Relaxed structures: Pnma Co2Si(001) on P63/mmc BaAgSb(10-10)

5 cells of Co2Si(001) on 2 of BaAgSb(10-10), with [100] along [1-210]; the film is strained by +1.0% and +0.7% in the plane and −0.4% along its normal. The learned potential PET-MAD placed the film on the substrate, for up to three pairs of terminations. DFT then relaxed up to 6 Å on each side of the interface, with the rest of the substrate held and the rest of the film rigid, and the same atoms of each slab alone.

The interface (24 Ag, 24 Ba, 80 Co, 24 Sb and 40 Si atoms), relaxed in r2SCAN+rVV10:
192
Lattice="4.8441 0 0 0 18.4167 0 0 0 53.76" pbc="T T F"
Ag 2.424 6.901 7.139
Ag 2.424 16.109 7.139
Sb 0.003 6.899 8.201
Sb 0.003 16.107 8.201
Ba 2.423 4.609 9.69
Ba 2.426 9.203 9.688
Ba 2.423 13.817 9.69
Ba 2.426 18.411 9.688
Sb 0.003 2.301 10.941
Sb 0.003 11.509 10.941
Ag 0.001 6.907 11.003
Ag 0.001 16.116 11.003
Ag 2.427 2.301 12.424
Sb 2.422 6.906 12.403
Ag 2.427 11.51 12.424
Sb 2.422 16.114 12.403
Ba 0 0 13.807
Ba 0 4.604 13.807
Ba 0 9.208 13.807
Ba 0 13.812 13.807
Sb 2.422 2.302 15.206
Ag 2.422 6.906 15.206
Sb 2.422 11.51 15.206
Ag 2.422 16.115 15.206
Ag 0 2.302 16.604
Sb 0 6.906 16.604
Ag 0 11.51 16.604
Sb 0 16.115 16.604
Ba 2.422 0 18.003
Ba 2.422 4.604 18.003
Ba 2.422 9.208 18.003
Ba 2.422 13.812 18.003
Sb 0 2.302 19.401
Ag 0 6.906 19.401
Sb 0 11.51 19.401
Ag 0 16.115 19.401
Ag 2.422 2.302 20.799
Sb 2.422 6.906 20.799
Ag 2.422 11.51 20.799
Sb 2.422 16.115 20.799
Ba 0 0 22.198
Ba 0 4.604 22.198
Ba 0 9.208 22.198
Ba 0 13.812 22.198
Sb 2.422 2.302 23.596
Ag 2.422 6.906 23.596
Sb 2.422 11.51 23.596
Ag 2.422 16.115 23.596
Ag 0 2.302 24.994
Sb 0 6.906 24.994
Ag 0 11.51 24.994
Sb 0 16.115 24.994
Ba 2.422 0 26.393
Ba 2.422 4.604 26.393
Ba 2.422 9.208 26.393
Ba 2.422 13.812 26.393
Ag 0.001 6.91 27.679
Sb 4.84 2.279 27.823
Sb 4.84 11.533 27.823
Ag 4.832 16.117 27.931
Ag 2.415 2.189 29.123
Sb 2.422 6.909 29.076
Ag 2.414 11.624 29.123
Sb 2.407 16.119 29.374
Ba 4.842 4.814 30.279
Ba 4.841 9.002 30.288
Ba 4.826 13.981 31.168
Ba 4.827 18.262 31.168
Sb 2.553 2.667 31.869
Sb 2.552 11.158 31.87
Ag 0.186 3.178 32.875
Ag 0.185 10.654 32.875
Co 1.897 1.256 33.896
Co 1.919 5.051 33.911
Co 1.919 8.782 33.91
Co 1.897 12.575 33.896
Co 1.934 16.125 33.949
Si 4.415 5.194 34.205
Si 4.416 8.638 34.206
Si 4.448 16.124 34.158
Si 4.427 1.233 34.307
Si 4.427 12.599 34.307
Co 3.258 3.206 34.916
Co 3.181 6.916 34.95
Co 3.258 10.626 34.916
Co 3.208 14.342 34.974
Co 3.208 17.907 34.974
Co 0.778 6.916 35.255
Co 0.776 14.325 35.298
Co 0.776 17.924 35.299
Co 0.828 3.211 35.385
Co 0.828 10.622 35.385
Si 1.972 1.369 36.147
Si 1.972 12.464 36.147
Si 1.957 5.069 36.153
Si 1.957 8.763 36.153
Si 1.935 16.125 36.199
Co 4.272 1.377 36.509
Co 4.269 5.072 36.458
Co 4.269 8.76 36.458
Co 4.272 12.455 36.509
Co 4.257 16.124 36.475
Co 2.606 3.227 37.326
Co 2.599 6.916 37.326
Co 2.606 10.605 37.326
Co 2.606 14.287 37.346
Co 2.606 17.962 37.346
Si 0.049 3.234 37.622
Si 0.056 6.916 37.593
Si 0.049 10.598 37.622
Si 0.064 14.292 37.612
Si 0.064 17.957 37.612
Co 1.21 1.387 38.407
Co 1.206 5.079 38.4
Co 1.206 8.754 38.4
Co 1.21 12.445 38.407
Co 1.206 16.125 38.421
Co 3.626 5.072 38.848
Co 3.626 8.761 38.848
Co 3.627 1.393 38.864
Co 3.627 12.44 38.864
Co 3.63 16.125 38.855
Si 2.461 3.232 39.63
Si 2.461 6.915 39.63
Si 2.461 10.598 39.63
Si 2.461 14.282 39.63
Si 2.461 17.965 39.63
Co 0.175 3.235 39.905
Co 0.175 6.918 39.905
Co 0.175 10.601 39.905
Co 0.175 14.285 39.905
Co 0.175 17.968 39.905
Co 1.842 1.387 40.813
Co 1.842 5.07 40.813
Co 1.842 8.753 40.813
Co 1.842 12.437 40.813
Co 1.842 16.12 40.813
Si 4.403 1.39 41.088
Si 4.403 5.073 41.088
Si 4.403 8.757 41.088
Si 4.403 12.44 41.088
Si 4.403 16.123 41.088
Co 3.255 3.232 41.849
Co 3.255 6.916 41.849
Co 3.255 10.599 41.849
Co 3.255 14.282 41.849
Co 3.255 17.966 41.849
Co 0.835 3.232 42.289
Co 0.835 6.915 42.289
Co 0.835 10.599 42.289
Co 0.835 14.282 42.289
Co 0.835 17.965 42.289
Si 1.949 1.39 43.104
Si 1.949 5.074 43.104
Si 1.949 8.757 43.104
Si 1.949 12.44 43.104
Si 1.949 16.124 43.104
Co 4.244 1.391 43.378
Co 4.244 5.074 43.378
Co 4.244 8.757 43.378
Co 4.244 12.441 43.378
Co 4.244 16.124 43.378
Co 2.598 3.232 44.213
Co 2.598 6.915 44.213
Co 2.598 10.598 44.213
Co 2.598 14.282 44.213
Co 2.598 17.965 44.213
Si 0.094 3.233 44.469
Si 0.094 6.917 44.469
Si 0.094 10.6 44.469
Si 0.094 14.283 44.469
Si 0.094 17.966 44.469
Co 1.217 1.391 45.379
Co 1.217 5.074 45.379
Co 1.217 8.757 45.379
Co 1.217 12.441 45.379
Co 1.217 16.124 45.379
Co 3.602 1.389 45.741
Co 3.602 5.072 45.741
Co 3.602 8.756 45.741
Co 3.602 12.439 45.741
Co 3.602 16.122 45.741
Si 2.332 3.232 46.49
Si 2.332 6.916 46.49
Si 2.332 10.599 46.49
Si 2.332 14.282 46.49
Si 2.332 17.966 46.49
Co 4.833 3.229 46.64
Co 4.833 6.912 46.64
Co 4.833 10.596 46.64
Co 4.833 14.279 46.64
Co 4.833 17.962 46.64

The strained slab of Pnma Co2Si(001) alone (80 Co and 40 Si atoms), relaxed in r2SCAN+rVV10:
120
Lattice="4.8441 0 0 0 18.4167 0 0 0 25.6" pbc="T T F"
Co 1.941 1.392 6.462
Co 1.941 5.075 6.462
Co 1.941 8.758 6.462
Co 1.941 12.442 6.462
Co 1.941 16.125 6.462
Si 4.431 1.392 6.624
Si 4.431 5.075 6.624
Si 4.431 8.758 6.624
Si 4.431 12.442 6.624
Si 4.431 16.125 6.624
Co 3.224 3.233 7.414
Co 3.224 6.917 7.414
Co 3.224 10.6 7.414
Co 3.224 14.283 7.414
Co 3.224 17.967 7.414
Co 0.752 3.233 7.716
Co 0.752 6.917 7.716
Co 0.752 10.6 7.716
Co 0.752 14.283 7.716
Co 0.752 17.967 7.716
Si 1.917 1.392 8.644
Si 1.917 5.075 8.644
Si 1.917 8.758 8.644
Si 1.917 12.442 8.644
Si 1.917 16.125 8.644
Co 4.249 1.392 8.919
Co 4.249 5.075 8.919
Co 4.249 8.758 8.919
Co 4.249 12.442 8.919
Co 4.249 16.125 8.919
Co 2.601 3.233 9.78
Co 2.601 6.917 9.78
Co 2.601 10.6 9.78
Co 2.601 14.283 9.78
Co 2.601 17.967 9.78
Si 0.059 3.233 10.034
Si 0.059 6.917 10.034
Si 0.059 10.6 10.034
Si 0.059 14.283 10.034
Si 0.059 17.966 10.034
Co 1.195 1.392 10.858
Co 1.195 5.075 10.858
Co 1.195 8.758 10.858
Co 1.195 12.442 10.858
Co 1.195 16.125 10.858
Co 3.619 1.392 11.296
Co 3.619 5.075 11.296
Co 3.619 8.758 11.296
Co 3.619 12.442 11.296
Co 3.619 16.125 11.296
Si 2.45 3.232 12.072
Si 2.45 6.915 12.072
Si 2.45 10.599 12.072
Si 2.45 14.282 12.072
Si 2.45 17.965 12.072
Co 0.165 3.235 12.347
Co 0.165 6.918 12.347
Co 0.165 10.602 12.347
Co 0.165 14.285 12.347
Co 0.165 17.968 12.347
Co 1.831 1.387 13.255
Co 1.831 5.07 13.255
Co 1.831 8.754 13.255
Co 1.831 12.437 13.255
Co 1.831 16.12 13.255
Si 4.392 1.39 13.53
Si 4.392 5.073 13.53
Si 4.392 8.757 13.53
Si 4.392 12.44 13.53
Si 4.392 16.123 13.53
Co 3.244 3.232 14.291
Co 3.244 6.916 14.291
Co 3.244 10.599 14.291
Co 3.244 14.283 14.291
Co 3.244 17.966 14.291
Co 0.824 3.232 14.73
Co 0.824 6.916 14.73
Co 0.824 10.599 14.73
Co 0.824 14.282 14.73
Co 0.824 17.966 14.73
Si 1.938 1.391 15.546
Si 1.938 5.074 15.546
Si 1.938 8.757 15.546
Si 1.938 12.441 15.546
Si 1.938 16.124 15.546
Co 4.234 1.391 15.819
Co 4.234 5.074 15.819
Co 4.234 8.757 15.819
Co 4.234 12.441 15.819
Co 4.234 16.124 15.819
Co 2.587 3.232 16.655
Co 2.587 6.915 16.655
Co 2.587 10.599 16.655
Co 2.587 14.282 16.655
Co 2.587 17.965 16.655
Si 0.083 3.233 16.911
Si 0.083 6.917 16.911
Si 0.083 10.6 16.911
Si 0.083 14.283 16.911
Si 0.083 17.967 16.911
Co 1.206 1.391 17.82
Co 1.206 5.074 17.82
Co 1.206 8.758 17.82
Co 1.206 12.441 17.82
Co 1.206 16.124 17.82
Co 3.591 1.389 18.183
Co 3.591 5.073 18.183
Co 3.591 8.756 18.183
Co 3.591 12.439 18.183
Co 3.591 16.123 18.183
Si 2.321 3.232 18.932
Si 2.321 6.916 18.932
Si 2.321 10.599 18.932
Si 2.321 14.283 18.932
Si 2.321 17.966 18.932
Co 4.823 3.229 19.082
Co 4.823 6.913 19.082
Co 4.823 10.596 19.082
Co 4.823 14.279 19.082
Co 4.823 17.963 19.082
